Relaxed structures: P4/mmm Sr2Nb5O9(001) on C2/m Ni3Sn4(001)

3 cells of Sr2Nb5O9(001) on 2 of Ni3Sn4(001), with [100] along [010]; the film is strained by −2.3% and −2.4% in the plane and +1.5% along its normal. The learned potential PET-MAD placed the film on the substrate, for up to three pairs of terminations. DFT then relaxed up to 6 Å on each side of the interface, with the rest of the substrate held and the rest of the film rigid, and the same atoms of each slab alone.

The interface (15 Nb, 18 Ni, 27 O, 24 Sn and 6 Sr atoms), relaxed in r2SCAN+rVV10:
90
Lattice="4.0406 0 0 0 12.1352 0 0 0 40.32" pbc="T T F"
Sn 2.02 2.15 7.372
Sn 4.04 8.218 7.372
Ni 0 0.564 7.459
Ni 2.02 6.631 7.459
Sn 4.039 5.04 7.831
Sn 2.019 11.107 7.831
Ni 4.039 2.737 8.88
Ni 2.019 8.804 8.88
Sn 0 0.365 9.906
Sn 2.021 6.432 9.906
Sn 2.019 3.193 10.429
Sn 4.04 9.261 10.429
Ni 0 4.867 10.596
Ni 2.02 10.935 10.596
Ni 2.02 5.277 12.229
Ni 0 11.344 12.229
Sn 2.02 0.915 12.345
Sn 0 6.983 12.345
Sn 0 3.708 12.976
Sn 2.02 9.775 12.976
Ni 0 1.363 13.918
Ni 2.02 7.43 13.918
Sn 2.02 5.085 14.859
Sn 0 11.153 14.859
Sn 2.02 1.81 15.491
Sn 0 7.878 15.491
Ni 0 3.517 15.606
Ni 2.02 9.584 15.606
Ni 2.02 3.916 17.284
Sn 0 5.606 17.287
Ni 0 10.001 17.275
Sn 2.021 11.684 17.35
Sn 0 2.407 18.016
Sn 2.02 8.461 18.006
Ni 2.021 6.079 18.85
Ni 0 0.035 19.008
Sn 0 9.832 19.933
Sn 2.021 3.849 19.991
Sn 2.021 0.709 20.294
Sn 0 6.577 20.284
Ni 0 2.291 20.622
Ni 2.021 8.266 20.597
Nb 0.001 8.393 22.625
Nb 0.001 4.303 22.705
O 2.021 0.248 22.81
Nb 0.001 0.259 22.774
O 0.001 2.286 22.782
O 2.021 4.342 22.805
O 0.001 6.342 22.843
O 2.021 8.35 22.787
O 0.002 10.393 22.843
Nb 2.022 0.265 24.882
Nb 0.001 2.305 24.868
O 2.021 2.292 24.908
Nb 2.022 4.32 24.864
Nb 0.001 6.336 24.888
O 2.021 6.339 24.913
Nb 2.022 8.355 24.873
Nb 0.001 10.376 24.899
O 2.021 10.377 24.917
Nb 0.001 0.268 26.904
Nb 0.001 4.316 26.898
Nb 0.001 8.358 26.899
O 0.002 2.294 27.046
O 2.021 0.274 27.057
O 2.021 4.317 27.059
O 0.002 6.341 27.077
O 2.021 8.357 27.057
O 0.002 10.376 27.084
Sr 2.026 2.295 28.832
Sr 2.026 6.34 28.832
Sr 2.026 10.385 28.832
O 4.037 0.266 29.04
O 4.037 4.311 29.04
O 4.037 8.356 29.04
Nb 0.002 0.27 31.01
O 2.021 0.272 31.021
O 0.004 2.291 31.02
Nb 0.002 4.315 31.01
O 2.021 4.317 31.021
O 0.004 6.336 31.02
Nb 0.002 8.36 31.01
O 2.021 8.362 31.021
O 0.004 10.381 31.02
Sr 2.032 2.298 32.73
Sr 2.032 6.343 32.73
Sr 2.032 10.388 32.73
O 4.03 0.258 32.998
O 4.03 4.303 32.998
O 4.03 8.348 32.998

The strained slab of P4/mmm Sr2Nb5O9(001) alone (15 Nb, 27 O and 6 Sr atoms), relaxed in r2SCAN+rVV10:
48
Lattice="4.0406 0 0 0 12.1352 0 0 0 24" pbc="T T F"
O 2.024 0.244 6.903
O 0.002 2.268 6.906
O 2.024 4.289 6.903
O 0.002 6.313 6.906
O 2.024 8.334 6.903
O 0.002 10.358 6.906
Nb 0.003 0.245 6.986
Nb 0.003 4.29 6.986
Nb 0.003 8.335 6.986
Nb 2.023 0.245 8.972
Nb 0.003 2.267 8.982
Nb 2.023 4.29 8.972
Nb 0.003 6.312 8.982
Nb 2.023 8.335 8.972
Nb 0.003 10.357 8.982
O 2.023 2.267 9.086
O 2.023 6.312 9.086
O 2.023 10.357 9.086
Nb 0.003 0.244 11.039
Nb 0.003 4.29 11.039
Nb 0.003 8.335 11.039
O 2.023 0.245 11.162
O 0.003 2.267 11.175
O 2.023 4.29 11.162
O 0.003 6.312 11.175
O 2.023 8.335 11.162
O 0.003 10.357 11.175
Sr 2.027 2.27 12.944
Sr 2.027 6.315 12.944
Sr 2.027 10.36 12.944
O 4.039 0.241 13.152
O 4.039 4.286 13.152
O 4.039 8.331 13.152
Nb 0.004 0.245 15.121
O 2.022 0.247 15.132
O 0.006 2.266 15.132
Nb 0.004 4.29 15.121
O 2.022 4.293 15.132
O 0.006 6.311 15.132
Nb 0.004 8.335 15.121
O 2.022 8.337 15.132
O 0.006 10.356 15.132
Sr 2.034 2.273 16.841
Sr 2.034 6.318 16.841
Sr 2.034 10.363 16.841
O 4.032 0.233 17.109
O 4.032 4.278 17.109
O 4.032 8.323 17.109

The interface (15 Nb, 18 Ni, 27 O, 24 Sn and 6 Sr atoms), relaxed in r2SCAN+rVV10:
90
Lattice="4.0406 0 0 0 12.1352 0 0 0 40.32" pbc="T T F"
Ni 0 0.564 7.145
Sn 2.02 2.15 7.057
Ni 2.02 6.631 7.145
Sn 4.04 8.218 7.057
Sn 4.039 5.04 7.517
Sn 2.019 11.107 7.517
Ni 4.039 2.737 8.566
Ni 2.019 8.804 8.566
Sn 0 0.365 9.592
Sn 2.021 6.432 9.592
Sn 2.019 3.193 10.115
Sn 4.04 9.261 10.115
Ni 0 4.867 10.282
Ni 2.02 10.935 10.282
Ni 2.02 5.277 11.915
Ni 0 11.344 11.915
Sn 2.02 0.915 12.031
Sn 0 6.983 12.031
Sn 0 3.708 12.662
Sn 2.02 9.775 12.662
Ni 0 1.363 13.604
Ni 2.02 7.43 13.604
Sn 2.02 5.085 14.545
Sn 0 11.153 14.545
Sn 2.02 1.81 15.176
Sn 0 7.878 15.176
Ni 0 3.517 15.292
Ni 2.02 9.584 15.292
Ni 2.02 3.921 16.944
Ni 0 10 16.954
Sn 4.04 5.592 17.092
Sn 2.02 11.667 17.14
Sn 4.04 2.334 17.59
Sn 2.02 8.416 17.603
Ni 2.02 6.057 18.593
Ni 0 0.002 18.66
Sn 2.019 3.732 19.643
Sn 4.04 9.794 19.665
Ni 4.039 2.154 20.032
Ni 2.02 8.174 20.038
Sn 0 6.534 20.142
Sn 2.019 0.552 20.217
Sr 4.029 4.157 22.797
Sr 4.039 0.093 23.031
Sr 4.029 8.35 23.041
O 2.002 10.241 23.085
O 2.004 2.475 23.18
O 2.009 5.805 23.172
O 2.009 0.154 24.94
O 2.009 8.195 24.907
Nb 2.009 2.192 25.027
Nb 2.009 6.162 25.002
O 4.028 10.249 25.03
Nb 2.009 10.252 24.985
O 4.028 2.143 25.105
O 4.029 6.214 25.099
O 2.009 4.173 25.403
O 2.007 2.012 27.046
O 2.008 6.329 27.035
O 2.006 10.23 26.988
Sr 4.028 0.164 27.088
Sr 4.029 4.187 27.066
Sr 4.028 8.176 27.085
O 2.006 0.125 28.981
O 4.027 2.148 28.98
O 2.006 4.17 28.981
O 4.027 6.193 28.98
O 2.006 8.215 28.981
O 4.027 10.238 28.98
Nb 2.008 2.148 29.11
Nb 2.008 6.193 29.11
Nb 2.008 10.238 29.11
O 4.029 0.124 31.019
O 4.029 4.169 31.019
O 4.029 8.214 31.019
Nb 2.008 0.119 31.179
Nb 4.029 2.147 31.179
Nb 2.008 4.165 31.179
Nb 4.029 6.192 31.179
Nb 2.008 8.21 31.179
Nb 4.029 10.237 31.179
Nb 2.01 2.154 33.15
Nb 2.01 6.199 33.15
Nb 2.01 10.244 33.15
O 2.006 0.128 33.266
O 4.028 2.153 33.263
O 2.006 4.173 33.266
O 4.028 6.198 33.263
O 2.006 8.218 33.266
O 4.028 10.243 33.263

The strained slab of P4/mmm Sr2Nb5O9(001) alone (15 Nb, 27 O and 6 Sr atoms), relaxed in r2SCAN+rVV10:
48
Lattice="4.0406 0 0 0 12.1352 0 0 0 24" pbc="T T F"
O 2.001 2.154 6.909
O 2.001 6.18 6.909
O 2.001 10.237 6.908
Sr 4.04 0.138 7.156
Sr 4.04 4.184 7.156
Sr 4.04 8.233 7.157
O 2.012 0.132 8.866
Nb 2.012 2.156 8.877
O 4.03 2.156 8.874
O 2.012 4.176 8.878
Nb 2.012 6.2 8.877
O 4.03 6.2 8.874
O 2.012 8.221 8.863
Nb 2.012 10.246 8.877
O 4.03 10.246 8.873
O 2.008 10.241 10.85
O 2.008 2.147 10.851
O 2.008 6.199 10.851
Sr 4.027 0.131 11.063
Sr 4.029 4.175 11.061
Sr 4.027 8.219 11.064
O 2.006 0.127 12.831
O 4.027 2.15 12.831
O 2.006 4.172 12.831
O 4.027 6.195 12.831
O 2.006 8.217 12.831
O 4.027 10.24 12.831
Nb 2.008 2.15 12.96
Nb 2.008 6.195 12.96
Nb 2.008 10.24 12.96
O 4.029 0.126 14.87
O 4.029 4.171 14.87
O 4.029 8.216 14.87
Nb 2.008 0.121 15.03
Nb 4.029 2.149 15.03
Nb 2.008 4.167 15.03
Nb 4.029 6.194 15.03
Nb 2.008 8.212 15.03
Nb 4.029 10.239 15.03
Nb 2.01 2.156 17
Nb 2.01 6.201 17
Nb 2.01 10.246 17
O 2.006 0.13 17.117
O 4.028 2.155 17.114
O 2.006 4.175 17.117
O 4.028 6.2 17.114
O 2.006 8.22 17.117
O 4.028 10.245 17.114
